Relaxed point defects in AgZn2GaO4 (I-42m)

Each is one defect in a periodic cell, named by the atoms that it adds and removes. Nearby atoms may have rearranged, and its site needn't be the most stable one. Unless it was free, the lattice is the bulk crystal's, which may come from another functional.

Ga in place of one Zn atom (Ag8Ga9O32Zn15, charge +1), loosely relaxed in r2SCAN:
64
Lattice="-9.6783 0 0 0 -9.6783 0 -4.8391 -4.8391 8.5925" pbc="T T T"
Ag -4.835 -9.671 0.02
Ag -4.833 -4.852 0.022
Ga -7.26 -2.398 0.007
Ga -2.42 -2.436 0.009
O -6.269 -8.261 1.179
O -1.322 -8.196 1.194
O -8.356 -6.322 1.194
O -3.41 -6.257 1.186
O -6.254 -3.437 1.166
O -1.404 -3.448 1.189
O -8.275 -1.389 1.189
O -3.423 -1.401 1.173
Zn -7.261 -9.668 2.147
Zn -2.416 -9.676 2.144
Ga -9.68 -7.256 2.136
Zn -4.843 -7.259 2.141
Zn -7.266 -4.836 2.14
Zn -2.424 -4.842 2.147
Zn -9.679 -2.418 2.149
Zn -4.842 -2.418 2.146
O -10.681 -10.665 3.102
O -5.863 -10.681 3.117
O -3.809 -8.656 3.102
O -8.742 -8.571 3.088
O -10.614 -5.937 3.085
O -5.872 -5.855 3.1
O -8.673 -3.844 3.103
O -3.82 -3.829 3.12
Ga -9.704 -9.661 4.301
Ga -4.825 -9.677 4.276
Ga -9.651 -4.85 4.3
Ga -4.857 -4.838 4.276
Ag -12.081 -2.416 4.286
Ag -7.265 -2.423 4.292
Ag -7.217 -7.252 4.36
Ag -2.451 -7.26 4.352
O -8.67 -10.677 5.444
O -3.812 -10.69 5.448
O -10.686 -3.838 5.445
O -5.841 -8.673 5.456
O -10.699 -8.645 5.472
O -8.659 -5.87 5.471
O -3.84 -5.847 5.453
O -5.867 -3.828 5.453
Zn -9.681 -12.095 6.439
Zn -4.842 -12.094 6.404
Zn -12.104 -9.672 6.445
Zn -7.258 -9.674 6.436
Zn -4.843 -7.256 6.441
Zn -12.103 -4.843 6.43
Zn -7.257 -4.842 6.448
Zn -9.681 -7.255 6.476
O -13.131 -13.115 7.403
O -8.263 -13.104 7.431
O -11.095 -11.082 7.43
O -6.225 -11.071 7.411
O -13.107 -8.256 7.423
O -8.275 -8.284 7.429
O -6.253 -6.252 7.427
O -11.086 -6.224 7.428
Ag -4.839 -9.636 8.55
Ag -4.827 -4.876 8.542
Ga -12.109 -12.121 8.569
Ga -7.249 -12.07 8.573

One Ag vacancy (Ag15Ga16O64Zn32, charge -1), relaxed in r2SCAN:
127
Lattice="0 -9.6783 -8.5925 -9.6783 0 -8.5925 9.6783 0 -8.5925" pbc="T T T"
O 1.02 -8.656 -22.63
Ag 2.422 -7.257 -21.472
O -1.015 -8.664 -20.299
O 3.83 -8.664 -20.304
O 1.014 -5.848 -20.306
Zn 2.422 -9.677 -19.334
Zn -0.001 -7.253 -19.334
O -3.442 -8.272 -18.357
O 1.406 -8.27 -18.353
O 6.25 -8.275 -18.363
O -1.406 -6.236 -18.356
O 3.437 -6.24 -18.361
O 1.402 -3.427 -18.363
Ag -4.855 -9.677 -17.176
Ga -2.428 -7.251 -17.19
Ga 2.425 -7.252 -17.185
Ga 7.291 -7.29 -17.183
Ag 0.001 -4.823 -17.177
Ag 4.839 -4.839 -17.159
Ga 2.387 -2.387 -17.182
O -6.253 -8.275 -16.008
O -1.411 -8.269 -16.021
O 3.438 -8.272 -16.016
O 8.302 -8.302 -16.047
O 6.253 -6.253 -16.028
O -3.437 -6.242 -16.009
O 1.406 -6.24 -16.015
O -1.404 -3.427 -16.01
O 3.424 -3.425 -16.028
O 1.376 -1.376 -16.046
Zn 7.306 -9.663 -15.082
Zn 9.662 -7.306 -15.081
Zn 0.014 -2.372 -15.082
Zn 2.37 -0.014 -15.081
Zn -2.426 -9.675 -15.037
Zn -4.854 -7.262 -15.043
Zn -0.004 -7.254 -15.038
Zn 4.856 -7.263 -15.039
Zn 7.261 -4.856 -15.038
Zn -2.417 -4.825 -15.043
Zn 2.415 -4.822 -15.039
Zn 4.821 -2.415 -15.038
O -3.829 -8.661 -14.065
O 1.015 -8.661 -14.073
O 5.864 -8.672 -14.064
O -5.854 -5.852 -14.061
O 3.823 -5.854 -14.066
O 8.671 -5.863 -14.064
O -1.017 -5.849 -14.066
O -3.826 -3.824 -14.06
O 1.006 -3.814 -14.064
O 5.854 -3.823 -14.065
O 3.813 -1.005 -14.064
O -1.022 -1.022 -14.039
Ga 4.839 -9.676 -12.892
Ag -2.421 -7.256 -12.879
Ag 2.419 -7.259 -12.87
Ag 7.26 -7.259 -12.893
Ga -4.84 -4.839 -12.891
Ga 0.001 -4.839 -12.891
Ga 4.838 -4.839 -12.892
Ag -7.256 -2.421 -12.88
Ag -2.421 -2.421 -12.88
Ag 2.419 -2.418 -12.892
Ag 7.26 -2.418 -12.87
Ga -0.002 0 -12.888
O -1.02 -8.658 -11.74
O 3.816 -8.673 -11.716
O -3.828 -5.851 -11.719
O 1.004 -5.862 -11.716
O 5.852 -5.853 -11.715
O -5.852 -3.827 -11.718
O -1.015 -3.831 -11.712
O 3.824 -3.826 -11.714
O 8.673 -3.816 -11.715
O -3.831 -1.014 -11.714
O 1.013 -1.015 -11.707
O 5.862 -1.005 -11.716
Zn 2.371 -9.663 -10.697
Zn -4.827 -7.262 -10.734
Zn 0.014 -7.305 -10.696
Zn 4.821 -7.262 -10.74
Zn -2.417 -4.852 -10.734
Zn 2.414 -4.856 -10.74
Zn -7.264 -4.826 -10.734
Zn 7.261 -4.822 -10.741
Zn -4.853 -2.415 -10.734
Zn -0.004 -2.423 -10.741
Zn 4.855 -2.415 -10.74
Zn 9.664 -2.372 -10.697
Zn -2.426 -0.001 -10.741
Zn 7.305 -0.014 -10.697
O 3.426 -6.251 -9.751
O -1.402 -6.249 -9.77
O -3.438 -3.437 -9.769
O 1.404 -3.44 -9.764
O 6.251 -3.426 -9.752
O -6.25 -1.401 -9.77
O -1.409 -1.407 -9.759
O 3.44 -1.405 -9.764
O 1.375 -8.302 -9.733
O 8.302 -1.375 -9.734
Ga 2.388 -7.29 -8.598
Ag 0.001 -4.855 -8.584
Ag 4.839 -4.839 -8.603
Ga -2.428 -2.426 -8.592
Ga 2.426 -2.426 -8.597
Ga 7.29 -2.388 -8.6
Ag 0 0 -8.585
Ag 4.856 0 -8.585
O 1.403 -6.252 -7.415
O -1.408 -3.439 -7.423
O 3.435 -3.435 -7.418
O -3.44 -1.407 -7.422
O 1.408 -1.409 -7.427
O 6.252 -1.404 -7.416
Zn 2.414 -4.851 -6.451
Zn 4.851 -2.415 -6.451
Zn -0.001 -2.424 -6.445
Zn 2.422 -0.001 -6.445
O 1.015 -3.827 -5.473
O -1.017 -1.014 -5.481
O 3.828 -1.015 -5.475
Ga -0.003 -4.839 -4.299
Ga -4.84 -0.001 -4.298
Ga -0.001 0.001 -4.303
O 1.02 -1.019 -3.149
